Relaxed structures from a DFT study of a C dangling bond (backed by three C) near the interface of SiO2 on diamond(111)

They can include metastable forms and reference structures, such as a clean host or a free molecule. Learned potentials proposed many of the starting structures, and made any amorphous part.

A reaction's end (C200H5O66Si24, net moment 1 μB), relaxed in r2SCAN:
295
Lattice="10.0686 0 0 1.2586 10.8996 0 0.5318 0.5294 20.6019" pbc="T T T"
C 0.136 0.129 0.697
C 2.666 0.126 0.713
C 5.168 0.11 0.665
C 7.688 0.123 0.689
C 1.391 2.315 0.709
C 3.912 2.31 0.678
C 6.428 2.302 0.682
C 8.964 2.307 0.733
C 2.639 4.503 0.725
C 5.166 4.494 0.695
C 7.696 4.477 0.693
C 10.202 4.483 0.749
C 8.931 6.641 0.733
C 1.377 6.658 0.681
C 3.897 6.686 0.722
C 6.423 6.676 0.708
C 5.167 8.844 0.732
C 7.675 8.832 0.708
C 10.197 8.839 0.676
C 2.659 8.853 0.684
C 2.655 1.581 1.212
C 5.168 1.574 1.17
C 7.689 1.574 1.216
C 10.21 1.579 1.223
C 1.385 3.766 1.247
C 3.911 3.765 1.211
C 6.425 3.759 1.2
C 8.952 3.761 1.246
C 2.64 5.949 1.211
C 5.163 5.945 1.236
C 7.676 5.93 1.213
C 10.199 5.927 1.242
C 1.393 8.119 1.183
C 3.91 8.13 1.227
C 6.418 8.121 1.23
C 8.937 8.111 1.216
C 2.654 10.301 1.23
C 5.173 10.293 1.217
C 7.685 10.294 1.219
C 10.203 10.294 1.19
C 5.168 1.577 2.739
C 1.392 8.119 2.746
C 10.202 10.294 2.746
C 2.654 1.582 2.759
C 7.684 1.576 2.756
C 10.207 1.578 2.764
C 1.393 3.758 2.777
C 3.91 3.76 2.757
C 6.425 3.758 2.753
C 8.94 3.759 2.774
C 2.643 5.945 2.76
C 5.165 5.94 2.768
C 7.679 5.932 2.761
C 10.203 5.94 2.772
C 3.903 8.124 2.765
C 6.427 8.117 2.766
C 8.943 8.118 2.759
C 2.652 10.299 2.764
C 5.173 10.304 2.76
C 7.684 10.298 2.758
C 8.944 0.849 3.267
C 1.395 0.854 3.276
C 3.912 0.855 3.269
C 6.425 0.852 3.267
C 2.652 3.033 3.279
C 5.167 3.03 3.264
C 7.682 3.03 3.275
C 10.202 3.031 3.285
C 1.391 5.214 3.285
C 3.905 5.213 3.273
C 6.422 5.21 3.276
C 8.941 5.212 3.282
C 2.647 7.395 3.273
C 5.165 7.394 3.278
C 7.683 7.39 3.275
C 10.203 7.394 3.273
C 1.391 9.571 3.266
C 3.911 9.575 3.277
C 6.427 9.573 3.276
C 8.944 9.571 3.27
C 8.942 0.849 4.811
C 1.393 0.853 4.816
C 3.911 0.856 4.815
C 6.425 0.853 4.812
C 2.652 3.032 4.821
C 5.166 3.03 4.814
C 7.681 3.029 4.816
C 10.201 3.03 4.821
C 1.393 5.214 4.822
C 3.906 5.212 4.814
C 6.424 5.21 4.816
C 8.941 5.213 4.817
C 2.648 7.393 4.814
C 5.166 7.393 4.816
C 7.686 7.391 4.815
C 10.204 7.394 4.816
C 1.391 9.571 4.81
C 3.91 9.575 4.817
C 6.428 9.574 4.814
C 8.945 9.572 4.814
C 1.392 2.305 5.334
C 3.908 2.307 5.335
C 6.424 2.303 5.33
C 8.94 2.301 5.33
C 2.651 4.487 5.335
C 5.164 4.483 5.328
C 7.681 4.485 5.328
C 10.201 4.486 5.331
C 1.393 6.668 5.334
C 3.907 6.663 5.328
C 6.425 6.666 5.328
C 8.944 6.666 5.329
C 2.648 8.846 5.326
C 5.169 8.847 5.327
C 7.686 8.847 5.327
C 10.204 8.845 5.33
C 3.91 11.029 5.329
C 6.427 11.028 5.328
C 8.942 11.025 5.328
C 11.459 11.025 5.324
C 1.391 2.304 6.875
C 3.906 2.307 6.883
C 6.423 2.303 6.875
C 8.939 2.301 6.871
C 2.651 4.487 6.879
C 5.165 4.484 6.871
C 7.683 4.485 6.863
C 10.201 4.486 6.866
C 1.394 6.667 6.876
C 3.908 6.662 6.87
C 6.428 6.667 6.868
C 8.945 6.665 6.867
C 2.649 8.846 6.866
C 5.171 8.847 6.865
C 7.687 8.848 6.867
C 10.206 8.844 6.873
C 3.908 11.028 6.871
C 6.427 11.028 6.87
C 8.941 11.024 6.875
C 11.457 11.025 6.866
C 2.644 1.58 7.398
C 5.164 1.579 7.393
C 7.679 1.575 7.396
C 10.199 1.575 7.386
C 1.391 3.76 7.382
C 3.905 3.761 7.4
C 6.424 3.759 7.378
C 8.94 3.756 7.373
C 2.649 5.941 7.398
C 5.17 5.936 7.383
C 7.682 5.94 7.38
C 10.206 5.939 7.383
C 1.397 8.117 7.396
C 3.907 8.115 7.366
C 6.434 8.125 7.382
C 8.945 8.117 7.377
C 2.644 10.302 7.374
C 5.172 10.302 7.372
C 7.682 10.301 7.39
C 10.202 10.297 7.386
C 5.158 1.579 8.94
C 10.196 1.576 8.93
C 1.387 3.76 8.916
C 6.426 3.76 8.912
C 8.94 3.764 8.901
C 5.176 5.942 8.925
C 7.692 5.935 8.921
C 10.198 5.934 8.922
C 3.912 8.131 8.908
C 6.437 8.125 8.927
C 8.947 8.114 8.909
C 2.656 10.293 8.929
C 5.158 10.295 8.923
C 7.68 10.3 8.941
C 10.201 10.295 8.928
C 2.64 1.579 8.954
C 7.679 1.577 8.952
C 3.904 3.762 8.957
C 2.648 5.943 8.956
C 1.4 8.114 8.956
C 3.909 9.571 9.303
C 3.887 0.848 9.448
C 5.161 3.032 9.449
C 7.695 3.036 9.431
C 10.184 3.033 9.418
C 6.438 5.216 9.444
C 8.943 5.208 9.408
C 5.185 7.413 9.401
C 7.69 7.381 9.442
C 10.207 7.379 9.443
C 8.942 9.572 9.433
C 1.388 0.845 9.463
C 6.417 0.853 9.472
C 8.935 0.85 9.453
C 2.641 3.034 9.469
C 1.38 5.215 9.456
C 3.912 5.218 9.459
C 2.666 7.403 9.47
C 1.399 9.562 9.451
C 6.416 9.573 9.46
H 8.941 5.2 10.493
O 3.825 0.824 10.85
O 7.743 3.058 10.835
O 10.129 3.051 10.817
O 5.231 7.477 10.78
O 8.944 9.576 10.844
O 1.397 0.812 10.889
O 8.918 0.845 10.858
O 6.399 0.855 10.898
O 2.628 3.039 10.888
O 5.157 3.028 10.863
O 1.325 5.221 10.882
O 3.933 5.234 10.881
O 6.485 5.217 10.875
O 7.71 7.336 10.86
O 10.211 7.332 10.856
O 2.717 7.457 10.9
O 1.434 9.535 10.865
O 6.37 9.571 10.887
Si 1.322 3.737 11.522
Si 6.456 3.724 11.503
Si 4.031 6.726 11.497
Si 8.966 8.112 11.5
Si 11.424 10.998 11.538
Si 6.354 11.047 11.553
H 3.838 9.602 12.276
O 4.468 6.757 13.024
H 3.811 9.508 13.013
O 1.076 3.64 13.09
O 6.526 3.616 13.088
O 9.023 8.262 13.082
O 11.309 10.944 13.129
O 6.215 11.107 13.154
O 7.173 6.784 14.1
Si 5.55 6.555 14.205
Si 8.482 7.705 14.489
Si 5.837 3.626 14.55
Si 4.899 0.79 14.675
O 4.761 2.418 14.666
Si 0.835 3.332 14.651
O 5.167 5.075 14.742
Si 11.495 11.149 14.72
O 0.754 1.745 14.948
O 9.507 3.927 15.22
O 9.748 6.936 15.182
O 6.35 0.559 15.317
O 2.107 4.058 15.335
O 5.116 7.644 15.287
O 2.547 10.134 15.293
O 8.174 8.94 15.504
O 10.115 10.837 15.513
O 5.015 10.96 15.576
O 6.981 3.58 15.676
Si 8.624 10.428 16.003
Si 8.341 4.118 16.329
Si 3.755 10.276 16.358
O 3.187 6.294 16.513
Si 2.367 4.911 16.676
Si 9.843 6.463 16.739
Si 4.408 7.341 16.69
O 8.41 5.669 16.875
O 3.986 8.842 17.095
O 10.96 5.366 17.169
O 10.256 7.763 17.646
O 8.428 10.6 17.605
O 3.273 11.158 17.635
O 8.475 3.246 17.677
O 3.107 3.86 17.666
O 5.511 6.663 17.667
Si 8.291 3.492 19.242
Si 3.179 3.62 19.244
Si 5.668 6.534 19.25
Si 10.629 7.862 19.221
Si 8.258 10.771 19.191
Si 3.206 10.898 19.22
O 5.686 0.578 19.835
O 1.867 7.139 19.848
O 10.711 9.353 19.841
O 0.663 0.675 19.894
O 3.244 0.651 19.908
O 8.232 0.651 19.875
O 6.967 2.821 19.869
O 9.565 2.845 19.944
O 1.897 2.887 19.889
O 4.449 2.855 19.86
O 5.692 5.043 19.867
O 8.28 4.993 19.865
O 3.126 5.073 19.925
O 9.431 7.1 19.944
O 4.418 7.277 19.922
O 6.942 7.258 19.894
O 8.179 9.325 19.897
O 3.24 9.4 19.857
H 5.698 9.372 20.249
H 10.733 5.009 20.267

A reaction's end (C200H5O66Si24, net moment 1 μB), relaxed in r2SCAN:
295
Lattice="10.0686 0 0 1.2586 10.8996 0 0.5318 0.5294 20.6019" pbc="T T T"
C 0.136 0.13 0.697
C 2.666 0.126 0.713
C 5.168 0.11 0.665
C 7.688 0.123 0.689
C 1.391 2.315 0.709
C 3.912 2.31 0.678
C 6.428 2.302 0.683
C 8.964 2.307 0.733
C 2.64 4.503 0.726
C 5.166 4.494 0.696
C 7.696 4.478 0.693
C 10.202 4.483 0.749
C 8.931 6.642 0.733
C 1.377 6.658 0.681
C 3.897 6.686 0.722
C 6.423 6.676 0.708
C 5.166 8.845 0.732
C 7.675 8.832 0.707
C 10.197 8.839 0.676
C 2.66 8.853 0.684
C 2.655 1.581 1.212
C 5.168 1.574 1.171
C 7.689 1.574 1.216
C 10.21 1.579 1.223
C 1.385 3.766 1.247
C 3.91 3.765 1.212
C 6.425 3.759 1.2
C 8.952 3.761 1.246
C 2.64 5.949 1.211
C 5.163 5.945 1.236
C 7.676 5.93 1.213
C 10.199 5.927 1.242
C 1.393 8.119 1.183
C 3.91 8.13 1.228
C 6.419 8.121 1.23
C 8.937 8.112 1.215
C 2.654 10.301 1.23
C 5.173 10.293 1.217
C 7.684 10.295 1.218
C 10.203 10.295 1.19
C 5.168 1.577 2.739
C 1.392 8.119 2.746
C 10.202 10.294 2.746
C 2.654 1.582 2.759
C 7.684 1.576 2.756
C 10.207 1.578 2.764
C 1.393 3.758 2.777
C 3.91 3.76 2.757
C 6.425 3.758 2.753
C 8.94 3.759 2.774
C 2.643 5.945 2.76
C 5.165 5.94 2.769
C 7.679 5.933 2.761
C 10.203 5.941 2.772
C 3.903 8.124 2.765
C 6.427 8.118 2.766
C 8.943 8.118 2.759
C 2.652 10.3 2.764
C 5.173 10.304 2.76
C 7.684 10.298 2.759
C 8.944 0.849 3.268
C 1.395 0.854 3.277
C 3.912 0.855 3.27
C 6.425 0.852 3.267
C 2.653 3.033 3.28
C 5.167 3.03 3.265
C 7.682 3.03 3.275
C 10.202 3.031 3.285
C 1.391 5.214 3.285
C 3.905 5.214 3.273
C 6.423 5.21 3.276
C 8.941 5.212 3.282
C 2.647 7.396 3.273
C 5.165 7.395 3.279
C 7.683 7.39 3.275
C 10.203 7.394 3.273
C 1.391 9.571 3.266
C 3.911 9.576 3.278
C 6.427 9.573 3.276
C 8.944 9.571 3.27
C 8.942 0.849 4.811
C 1.393 0.853 4.816
C 3.911 0.856 4.816
C 6.424 0.853 4.812
C 2.652 3.033 4.821
C 5.166 3.03 4.814
C 7.681 3.03 4.816
C 10.201 3.03 4.821
C 1.393 5.214 4.822
C 3.906 5.212 4.815
C 6.424 5.211 4.816
C 8.941 5.213 4.817
C 2.648 7.394 4.815
C 5.166 7.393 4.817
C 7.686 7.391 4.815
C 10.204 7.394 4.816
C 1.391 9.571 4.81
C 3.91 9.575 4.817
C 6.428 9.574 4.815
C 8.945 9.573 4.814
C 1.392 2.305 5.333
C 3.908 2.307 5.335
C 6.424 2.303 5.33
C 8.94 2.301 5.329
C 2.651 4.487 5.335
C 5.164 4.484 5.328
C 7.682 4.485 5.327
C 10.202 4.486 5.33
C 1.393 6.668 5.334
C 3.907 6.665 5.33
C 6.425 6.667 5.328
C 8.944 6.666 5.329
C 2.648 8.847 5.327
C 5.169 8.847 5.328
C 7.686 8.847 5.327
C 10.204 8.846 5.329
C 3.91 11.029 5.33
C 6.427 11.028 5.329
C 8.942 11.025 5.328
C 11.459 11.025 5.326
C 1.391 2.305 6.874
C 3.906 2.307 6.883
C 6.423 2.303 6.874
C 8.939 2.302 6.871
C 2.651 4.488 6.879
C 5.165 4.484 6.871
C 7.683 4.486 6.863
C 10.201 4.486 6.866
C 1.394 6.667 6.876
C 3.908 6.664 6.872
C 6.428 6.667 6.868
C 8.945 6.665 6.867
C 2.65 8.847 6.866
C 5.17 8.848 6.866
C 7.687 8.848 6.867
C 10.206 8.845 6.873
C 3.908 11.028 6.872
C 6.426 11.027 6.871
C 8.941 11.025 6.874
C 11.459 11.024 6.867
C 2.644 1.58 7.397
C 5.164 1.579 7.393
C 7.68 1.575 7.395
C 10.199 1.576 7.385
C 1.391 3.761 7.382
C 3.905 3.762 7.4
C 6.424 3.759 7.378
C 8.94 3.757 7.372
C 2.649 5.941 7.398
C 5.17 5.937 7.383
C 7.682 5.94 7.38
C 10.206 5.94 7.383
C 1.397 8.117 7.395
C 3.907 8.119 7.373
C 6.434 8.126 7.381
C 8.946 8.118 7.377
C 2.647 10.301 7.38
C 5.17 10.301 7.38
C 7.682 10.301 7.389
C 10.202 10.297 7.385
C 5.159 1.58 8.939
C 10.196 1.577 8.929
C 1.387 3.761 8.916
C 6.426 3.76 8.912
C 8.94 3.765 8.9
C 5.177 5.941 8.926
C 7.692 5.935 8.921
C 10.198 5.934 8.922
C 3.913 8.131 8.9
C 6.437 8.126 8.926
C 8.947 8.115 8.909
C 2.655 10.294 8.918
C 5.158 10.296 8.914
C 7.681 10.3 8.941
C 10.201 10.296 8.927
C 2.641 1.58 8.952
C 7.68 1.577 8.951
C 3.905 3.762 8.957
C 2.648 5.942 8.956
C 1.4 8.114 8.954
C 3.889 0.849 9.443
C 5.162 3.033 9.448
C 7.696 3.036 9.429
C 10.184 3.034 9.417
C 6.438 5.216 9.444
C 8.943 5.209 9.408
C 5.184 7.412 9.397
C 7.69 7.382 9.441
C 10.208 7.379 9.443
C 1.399 9.564 9.446
C 3.909 9.572 9.404
C 8.942 9.572 9.433
C 1.386 0.844 9.457
C 6.418 0.854 9.47
C 8.935 0.851 9.451
C 2.641 3.034 9.468
C 1.38 5.215 9.456
C 3.913 5.217 9.459
C 2.667 7.402 9.466
C 6.416 9.575 9.455
H 8.942 5.2 10.493
H 3.909 9.566 10.49
O 3.827 0.826 10.848
O 7.746 3.058 10.833
O 10.129 3.05 10.817
O 5.23 7.476 10.777
O 8.945 9.577 10.844
O 1.397 0.811 10.886
O 8.916 0.846 10.858
O 6.402 0.856 10.898
O 2.627 3.039 10.888
O 5.158 3.028 10.864
O 1.325 5.221 10.882
O 3.933 5.232 10.883
O 6.486 5.216 10.877
O 7.71 7.337 10.861
O 10.212 7.332 10.855
O 2.717 7.455 10.9
O 1.435 9.537 10.863
O 6.37 9.572 10.886
Si 1.321 3.736 11.522
Si 6.459 3.722 11.502
Si 4.031 6.723 11.496
Si 8.967 8.112 11.5
Si 11.422 10.999 11.535
Si 6.357 11.05 11.552
H 3.835 9.574 12.654
O 4.463 6.787 13.024
O 1.074 3.64 13.09
O 6.535 3.604 13.086
O 9.025 8.264 13.082
O 11.319 10.937 13.127
O 6.201 11.1 13.152
O 7.174 6.784 14.094
Si 5.55 6.561 14.2
Si 5.837 3.626 14.544
Si 8.483 7.705 14.488
Si 4.901 0.788 14.675
O 4.763 2.416 14.664
Si 0.832 3.331 14.65
O 5.16 5.075 14.714
Si 11.499 11.145 14.719
O 0.752 1.743 14.946
O 9.503 3.925 15.22
O 9.748 6.935 15.181
O 6.356 0.557 15.306
O 2.104 4.055 15.335
O 5.125 7.641 15.293
O 2.556 10.133 15.288
O 8.174 8.938 15.504
O 10.119 10.83 15.511
O 5.022 10.959 15.583
O 6.973 3.594 15.678
Si 8.626 10.427 16.001
Si 8.338 4.121 16.33
Si 3.759 10.272 16.359
O 3.19 6.29 16.508
Si 2.367 4.909 16.675
Si 9.844 6.464 16.739
Si 4.409 7.337 16.691
O 8.411 5.672 16.876
O 3.986 8.838 17.095
O 10.961 5.367 17.169
O 10.257 7.764 17.645
O 8.427 10.603 17.603
O 3.273 11.154 17.634
O 8.471 3.247 17.677
O 3.106 3.859 17.666
O 5.511 6.658 17.669
Si 8.29 3.492 19.242
Si 3.178 3.62 19.245
Si 10.629 7.863 19.221
Si 8.258 10.772 19.19
Si 3.206 10.897 19.22
Si 5.668 6.532 19.252
O 5.685 0.579 19.835
O 1.868 7.139 19.848
O 10.711 9.353 19.841
O 0.663 0.674 19.893
O 3.244 0.651 19.907
O 8.232 0.652 19.875
O 6.967 2.821 19.87
O 9.565 2.845 19.944
O 1.897 2.887 19.889
O 4.449 2.855 19.86
O 5.692 5.042 19.868
O 8.279 4.993 19.865
O 3.126 5.073 19.925
O 9.431 7.101 19.944
O 4.418 7.276 19.922
O 6.942 7.258 19.894
O 8.179 9.325 19.896
O 3.24 9.4 19.857
H 5.698 9.372 20.249
H 10.733 5.009 20.267

A reaction's end (C200H3O66Si24, net moment 1 μB), relaxed in r2SCAN:
293
Lattice="10.0686 0 0 1.2586 10.8996 0 0.5318 0.5294 20.6019" pbc="T T T"
C 0.136 0.13 0.698
C 2.665 0.126 0.713
C 5.168 0.11 0.665
C 7.688 0.123 0.689
C 1.391 2.315 0.71
C 3.912 2.31 0.678
C 6.428 2.302 0.683
C 8.963 2.307 0.733
C 2.639 4.502 0.726
C 5.166 4.494 0.697
C 7.695 4.478 0.693
C 10.201 4.483 0.75
C 8.931 6.642 0.733
C 1.377 6.658 0.681
C 3.897 6.686 0.723
C 6.423 6.676 0.709
C 5.166 8.844 0.732
C 7.675 8.832 0.707
C 10.197 8.839 0.676
C 2.659 8.853 0.685
C 2.655 1.581 1.212
C 5.168 1.574 1.171
C 7.689 1.575 1.216
C 10.209 1.579 1.223
C 1.384 3.766 1.248
C 3.91 3.765 1.212
C 6.425 3.759 1.201
C 8.952 3.761 1.246
C 2.64 5.949 1.211
C 5.163 5.945 1.237
C 7.676 5.93 1.214
C 10.198 5.927 1.242
C 1.393 8.119 1.184
C 3.91 8.13 1.228
C 6.418 8.121 1.23
C 8.937 8.112 1.216
C 2.654 10.301 1.23
C 5.173 10.293 1.217
C 7.684 10.294 1.218
C 10.202 10.295 1.19
C 5.168 1.577 2.74
C 1.392 8.119 2.747
C 10.202 10.294 2.746
C 2.654 1.582 2.759
C 7.684 1.576 2.756
C 10.207 1.578 2.764
C 1.393 3.758 2.777
C 3.91 3.76 2.758
C 6.425 3.758 2.754
C 8.94 3.759 2.775
C 2.643 5.945 2.76
C 5.165 5.94 2.769
C 7.678 5.932 2.762
C 10.203 5.941 2.773
C 3.903 8.124 2.765
C 6.427 8.118 2.766
C 8.943 8.118 2.759
C 2.652 10.3 2.765
C 5.173 10.304 2.76
C 7.684 10.298 2.758
C 8.943 0.849 3.268
C 1.394 0.854 3.277
C 3.912 0.855 3.27
C 6.425 0.852 3.267
C 2.652 3.033 3.28
C 5.167 3.03 3.265
C 7.682 3.03 3.276
C 10.202 3.031 3.286
C 1.391 5.214 3.286
C 3.905 5.214 3.273
C 6.423 5.21 3.277
C 8.94 5.212 3.283
C 2.647 7.395 3.274
C 5.165 7.395 3.279
C 7.683 7.39 3.275
C 10.203 7.394 3.274
C 1.391 9.571 3.266
C 3.911 9.576 3.278
C 6.427 9.573 3.276
C 8.944 9.571 3.27
C 8.942 0.85 4.811
C 1.393 0.854 4.816
C 3.911 0.856 4.816
C 6.425 0.853 4.812
C 2.652 3.033 4.822
C 5.166 3.03 4.815
C 7.681 3.03 4.817
C 10.201 3.03 4.822
C 1.393 5.214 4.823
C 3.906 5.212 4.815
C 6.424 5.21 4.816
C 8.941 5.213 4.818
C 2.648 7.393 4.815
C 5.166 7.393 4.817
C 7.685 7.391 4.815
C 10.204 7.394 4.817
C 1.39 9.571 4.81
C 3.91 9.575 4.817
C 6.428 9.574 4.815
C 8.945 9.573 4.814
C 1.392 2.305 5.334
C 3.908 2.307 5.336
C 6.424 2.304 5.331
C 8.94 2.301 5.33
C 2.651 4.487 5.336
C 5.164 4.484 5.329
C 7.681 4.485 5.329
C 10.201 4.486 5.331
C 1.393 6.668 5.334
C 3.907 6.663 5.329
C 6.425 6.666 5.329
C 8.944 6.666 5.33
C 2.648 8.847 5.326
C 5.169 8.847 5.327
C 7.686 8.847 5.327
C 10.204 8.846 5.33
C 3.909 11.029 5.33
C 6.427 11.028 5.328
C 8.942 11.025 5.329
C 11.458 11.025 5.325
C 1.39 2.305 6.876
C 3.906 2.307 6.885
C 6.423 2.303 6.876
C 8.939 2.301 6.872
C 2.651 4.488 6.88
C 5.165 4.484 6.872
C 7.683 4.486 6.864
C 10.201 4.486 6.867
C 1.394 6.667 6.877
C 3.908 6.662 6.871
C 6.428 6.667 6.869
C 8.945 6.665 6.868
C 2.649 8.846 6.866
C 5.171 8.847 6.865
C 7.687 8.848 6.867
C 10.206 8.845 6.873
C 3.908 11.029 6.871
C 6.427 11.028 6.87
C 8.941 11.025 6.875
C 11.457 11.025 6.866
C 2.644 1.581 7.399
C 5.164 1.579 7.394
C 7.679 1.574 7.397
C 10.199 1.576 7.387
C 1.391 3.761 7.383
C 3.905 3.762 7.401
C 6.424 3.759 7.379
C 8.94 3.756 7.373
C 2.649 5.941 7.399
C 5.17 5.936 7.384
C 7.682 5.94 7.381
C 10.206 5.94 7.384
C 1.397 8.117 7.396
C 3.907 8.116 7.365
C 6.434 8.125 7.382
C 8.945 8.118 7.378
C 2.644 10.302 7.374
C 5.172 10.302 7.372
C 7.682 10.301 7.39
C 10.202 10.297 7.386
C 5.158 1.579 8.941
C 10.197 1.577 8.931
C 1.387 3.761 8.918
C 6.426 3.76 8.914
C 8.94 3.765 8.902
C 5.176 5.942 8.927
C 7.692 5.935 8.922
C 10.198 5.934 8.923
C 3.913 8.132 8.908
C 6.437 8.126 8.926
C 8.947 8.115 8.91
C 2.656 10.293 8.929
C 5.157 10.295 8.923
C 7.68 10.3 8.942
C 10.201 10.295 8.929
C 2.64 1.579 8.954
C 7.679 1.576 8.954
C 3.904 3.763 8.96
C 2.648 5.944 8.958
C 1.4 8.115 8.955
C 3.909 9.572 9.303
C 3.886 0.849 9.448
C 7.696 3.035 9.43
C 10.184 3.034 9.419
C 6.438 5.216 9.446
C 8.943 5.209 9.409
C 5.186 7.414 9.4
C 7.69 7.382 9.442
C 10.208 7.379 9.444
C 8.942 9.572 9.434
C 1.388 0.845 9.463
C 6.416 0.853 9.474
C 8.935 0.85 9.454
C 2.641 3.035 9.47
C 5.161 3.033 9.45
C 1.38 5.215 9.457
C 3.913 5.22 9.463
C 2.666 7.405 9.47
C 1.399 9.562 9.451
C 6.415 9.572 9.46
H 8.942 5.2 10.494
O 3.823 0.825 10.849
O 7.745 3.057 10.834
O 10.129 3.051 10.818
O 5.233 7.478 10.777
O 8.944 9.576 10.844
O 1.398 0.812 10.889
O 8.918 0.844 10.861
O 6.397 0.854 10.902
O 2.627 3.041 10.89
O 5.157 3.029 10.865
O 1.325 5.222 10.883
O 3.933 5.239 10.887
O 6.486 5.215 10.877
O 7.71 7.336 10.861
O 10.211 7.332 10.856
O 2.717 7.463 10.9
O 1.435 9.535 10.865
O 6.368 9.57 10.887
Si 1.321 3.737 11.524
Si 6.459 3.721 11.504
Si 4.03 6.734 11.497
Si 8.967 8.113 11.501
Si 11.427 10.996 11.536
Si 6.349 11.045 11.553
O 4.459 6.806 13.026
O 1.071 3.641 13.091
O 6.539 3.602 13.087
O 9.025 8.264 13.083
O 11.328 10.932 13.127
O 6.188 11.092 13.154
O 7.172 6.784 14.092
Si 5.547 6.565 14.197
Si 5.835 3.627 14.542
Si 8.482 7.704 14.488
Si 4.901 0.786 14.675
O 4.764 2.414 14.662
Si 0.828 3.331 14.652
O 5.154 5.075 14.701
Si 11.503 11.143 14.72
O 0.749 1.743 14.947
O 9.5 3.925 15.221
O 9.747 6.934 15.181
O 6.36 0.556 15.299
O 2.102 4.054 15.336
O 5.129 7.64 15.297
O 2.562 10.134 15.287
O 8.173 8.937 15.505
O 10.123 10.825 15.512
O 5.028 10.959 15.592
O 6.966 3.601 15.68
Si 8.627 10.426 15.999
Si 8.335 4.123 16.331
Si 3.762 10.271 16.361
O 3.19 6.289 16.508
Si 2.366 4.909 16.676
Si 9.843 6.465 16.739
Si 4.41 7.335 16.693
O 8.41 5.673 16.878
O 3.987 8.837 17.098
O 10.96 5.368 17.17
O 10.257 7.765 17.646
O 8.426 10.605 17.601
O 3.273 11.154 17.635
O 8.468 3.248 17.676
O 3.105 3.859 17.666
O 5.51 6.655 17.67
Si 8.289 3.493 19.243
Si 3.178 3.62 19.245
Si 10.629 7.863 19.221
Si 8.258 10.772 19.189
Si 3.206 10.897 19.221
Si 5.668 6.532 19.253
O 5.685 0.579 19.835
O 1.868 7.139 19.848
O 10.711 9.353 19.842
O 0.663 0.674 19.894
O 3.244 0.651 19.908
O 8.232 0.651 19.875
O 6.967 2.821 19.87
O 9.564 2.846 19.944
O 1.897 2.887 19.89
O 4.449 2.854 19.86
O 5.692 5.041 19.869
O 8.279 4.993 19.865
O 3.126 5.073 19.926
O 9.431 7.101 19.944
O 4.418 7.276 19.923
O 6.942 7.258 19.895
O 8.179 9.325 19.895
O 3.24 9.399 19.858
H 5.698 9.372 20.249
H 10.733 5.009 20.267
